Relaxed structures: P63mc AlN(10-10) on Fm-3m BaS(100)

4 cells of AlN(10-10) on 3 of BaS(100), with [1-210] along [001]; the film is strained by +3.0% and −3.6% in the plane and +0.2% along its normal. The learned potential PET-MAD placed the film on the substrate, for up to three pairs of terminations. DFT then relaxed up to 6 Å on each side of the interface, with the rest of the substrate held and the rest of the film rigid, and the same atoms of each slab alone.

The interface (56 Al, 18 Ba, 56 N and 18 S atoms), relaxed in r2SCAN+rVV10:
148
Lattice="4.517 4.517 0 -9.034 4.517 0 0 0 50.4" pbc="T T F"
S 0.002 0.002 7.402
Ba -2.255 2.259 7.396
S -4.515 4.519 7.402
S 0.002 4.519 7.402
Ba -6.772 6.776 7.396
Ba -2.255 6.776 7.396
Ba 0.004 0.004 10.536
S -2.257 2.264 10.528
S 2.26 2.264 10.528
Ba -4.513 4.521 10.536
Ba 0.004 4.521 10.536
S -2.257 6.781 10.528
S 0 0 13.745
Ba -2.259 2.258 13.745
Ba 2.259 2.259 13.745
S -4.517 4.517 13.745
S 0 4.517 13.745
Ba -2.259 6.775 13.745
Ba 0 0 16.939
S -2.259 2.258 16.939
S 2.259 2.259 16.939
Ba -4.517 4.517 16.939
Ba 0 4.517 16.939
S -2.259 6.775 16.939
S 0.014 4.506 20.028
Ba -2.241 2.243 20.079
S -4.582 4.583 20.142
Ba -2.22 6.738 20.141
Ba 2.224 2.294 20.167
S -4.452 8.97 20.28
S -2.354 2.363 23.004
Ba -4.545 4.549 23.262
Ba -0.006 4.53 23.28
S -2.134 6.653 23.498
Ba -4.46 8.979 23.484
S 2.137 2.381 23.681
Al 1.522 2.985 25.991
N 0.227 4.28 25.987
Al -2.013 6.52 25.965
N -5.371 5.359 26.119
N -3.296 7.801 26.103
N -2.05 2.038 26.251
Al -0.821 0.809 26.527
Al -4.143 4.131 26.478
N 0.812 1.521 26.939
N -4.943 2.548 26.893
Al -1.243 3.572 26.864
N 2.985 3.693 26.941
Al -6.929 4.676 26.895
N -2.56 4.932 26.892
Al 0.934 5.749 26.866
Al -4.688 6.918 26.895
Al -2.969 5.276 28.75
Al 0.412 1.901 28.769
Al -5.287 2.958 28.75
N -0.926 3.211 28.752
Al 2.605 4.093 28.77
N -6.583 4.311 28.755
N 1.295 5.432 28.753
N -4.322 6.572 28.755
N -0.386 0.375 29.586
Al -2.423 2.412 29.589
N 1.9 2.606 29.639
N -3.763 3.752 29.573
Al -0.176 4.681 29.625
Al -5.802 5.791 29.614
N -1.501 6.007 29.633
Al -3.566 8.072 29.605
Al -0.741 0.729 31.424
N -2.07 2.059 31.431
Al 1.518 2.988 31.424
Al -4.128 4.117 31.424
N 0.188 4.318 31.431
N -5.458 5.447 31.431
Al -1.87 6.376 31.424
N -3.2 7.706 31.431
N 0.752 1.495 32.303
N -4.894 2.624 32.303
Al -1.305 3.552 32.31
N 3.011 3.754 32.303
Al -6.951 4.682 32.31
N -2.635 4.883 32.303
Al 0.953 5.811 32.31
Al -4.693 6.94 32.31
Al 0.389 1.859 34.115
Al -5.258 2.988 34.115
N -0.941 3.189 34.122
Al 2.647 4.117 34.115
N -6.587 4.318 34.122
Al -2.999 5.246 34.115
N 1.317 5.447 34.122
N -4.329 6.577 34.122
N -0.377 0.366 34.993
Al -2.434 2.423 35.001
N 1.882 2.624 34.993
N -3.765 3.754 34.993
Al -0.176 4.682 35.001
Al -5.822 5.811 35.001
N -1.506 6.012 34.993
Al -3.564 8.069 35.001
Al -0.741 0.729 36.805
N -2.07 2.059 36.812
Al 1.518 2.988 36.805
Al -4.128 4.117 36.805
N 0.188 4.318 36.812
N -5.458 5.447 36.812
Al -1.87 6.376 36.805
N -3.2 7.706 36.812
N 0.752 1.495 37.684
N -4.894 2.624 37.684
Al -1.305 3.552 37.691
N 3.011 3.754 37.684
Al -6.951 4.682 37.691
N -2.635 4.883 37.684
Al 0.953 5.811 37.691
Al -4.693 6.94 37.691
Al 0.396 1.851 39.502
Al -5.251 2.98 39.502
N -0.938 3.184 39.504
Al 2.654 4.109 39.502
N -6.584 4.314 39.504
Al -2.992 5.239 39.502
N 1.321 5.443 39.504
N -4.325 6.572 39.504
Al -2.442 2.43 40.337
Al -0.183 4.689 40.337
Al -5.83 5.818 40.337
Al -3.571 8.076 40.337
N -0.379 0.366 40.369
N 1.88 2.625 40.369
N -3.766 3.754 40.369
N -1.508 6.013 40.369
N -2.058 2.044 42.191
N 0.2 4.302 42.191
N -5.446 5.432 42.191
N -3.187 7.69 42.191
Al -0.726 0.714 42.254
Al 1.532 2.972 42.254
Al -4.114 4.101 42.254
Al -1.856 6.36 42.254
Al -1.385 3.63 42.826
Al -7.032 4.759 42.826
Al 0.873 5.888 42.826
Al -4.773 7.018 42.826
N 0.759 1.485 43.021
N -4.887 2.615 43.021
N 3.018 3.744 43.021
N -2.628 4.873 43.021

The strained slab of P63mc AlN(10-10) alone (56 Al and 56 N atoms), relaxed in r2SCAN+rVV10:
112
Lattice="4.517 4.517 0 -9.034 4.517 0 0 0 30.24" pbc="T T F"
N -2.057 2.047 6.657
N 0.202 4.306 6.657
N -5.445 5.435 6.657
N -3.186 7.693 6.657
Al -0.814 0.804 6.848
Al 1.445 3.062 6.848
Al -4.201 4.192 6.848
Al -1.943 6.45 6.848
Al -1.286 3.534 7.417
Al -6.932 4.664 7.417
Al 0.973 5.793 7.417
Al -4.673 6.922 7.417
N 0.773 1.476 7.49
N -4.874 2.605 7.49
N 3.031 3.735 7.49
N -2.615 4.864 7.49
Al 0.385 1.864 9.334
Al -5.262 2.993 9.334
N -0.939 3.188 9.306
Al 2.643 4.123 9.334
N -6.585 4.317 9.306
Al -3.003 5.252 9.334
N 1.32 5.446 9.306
N -4.327 6.575 9.306
N -0.371 0.361 10.173
Al -2.424 2.415 10.168
N 1.888 2.62 10.173
N -3.758 3.749 10.173
Al -0.166 4.673 10.168
Al -5.812 5.803 10.168
N -1.5 6.007 10.173
Al -3.554 8.061 10.168
Al -0.738 0.729 11.987
N -2.068 2.059 11.994
Al 1.521 2.987 11.987
Al -4.126 4.116 11.987
N 0.191 4.317 11.994
N -5.455 5.446 11.994
Al -1.867 6.375 11.987
N -3.197 7.705 11.994
N 0.755 1.494 12.866
N -4.891 2.623 12.866
Al -1.302 3.552 12.873
N 3.014 3.753 12.866
Al -6.949 4.681 12.873
N -2.633 4.882 12.866
Al 0.956 5.81 12.873
Al -4.69 6.939 12.873
Al 0.391 1.858 14.677
Al -5.255 2.987 14.677
N -0.938 3.188 14.684
Al 2.65 4.116 14.677
N -6.585 4.317 14.684
Al -2.996 5.246 14.677
N 1.32 5.446 14.684
N -4.326 6.576 14.684
N -0.374 0.365 15.556
Al -2.432 2.422 15.563
N 1.884 2.623 15.556
N -3.762 3.753 15.556
Al -0.173 4.681 15.563
Al -5.819 5.81 15.563
N -1.504 6.011 15.556
Al -3.561 8.069 15.563
Al -0.738 0.729 17.367
N -2.068 2.059 17.375
Al 1.521 2.987 17.367
Al -4.126 4.116 17.367
N 0.191 4.317 17.375
N -5.455 5.446 17.375
Al -1.867 6.375 17.367
N -3.197 7.705 17.375
N 0.755 1.494 18.246
N -4.891 2.623 18.246
N 3.014 3.753 18.246
N -2.633 4.882 18.246
Al -1.302 3.552 18.254
Al -6.949 4.681 18.254
Al 0.956 5.81 18.254
Al -4.69 6.939 18.254
Al 0.398 1.85 20.065
Al -5.248 2.979 20.065
N -0.935 3.183 20.067
Al 2.657 4.108 20.065
N -6.581 4.313 20.067
Al -2.99 5.238 20.065
N 1.323 5.442 20.067
N -4.323 6.571 20.067
N -0.376 0.366 20.932
Al -2.439 2.429 20.9
N 1.883 2.624 20.932
N -3.764 3.753 20.932
Al -0.181 4.688 20.9
Al -5.827 5.817 20.9
N -1.505 6.012 20.932
Al -3.569 8.075 20.9
Al -0.724 0.713 22.817
N -2.055 2.043 22.753
Al 1.535 2.971 22.817
Al -4.112 4.101 22.817
N 0.203 4.302 22.753
N -5.443 5.431 22.753
Al -1.853 6.359 22.817
N -3.185 7.689 22.753
Al -1.383 3.629 23.389
Al -7.029 4.758 23.389
Al 0.876 5.888 23.389
Al -4.771 7.017 23.389
N 0.762 1.485 23.583
N -4.884 2.614 23.583
N 3.02 3.743 23.583
N -2.626 4.872 23.583
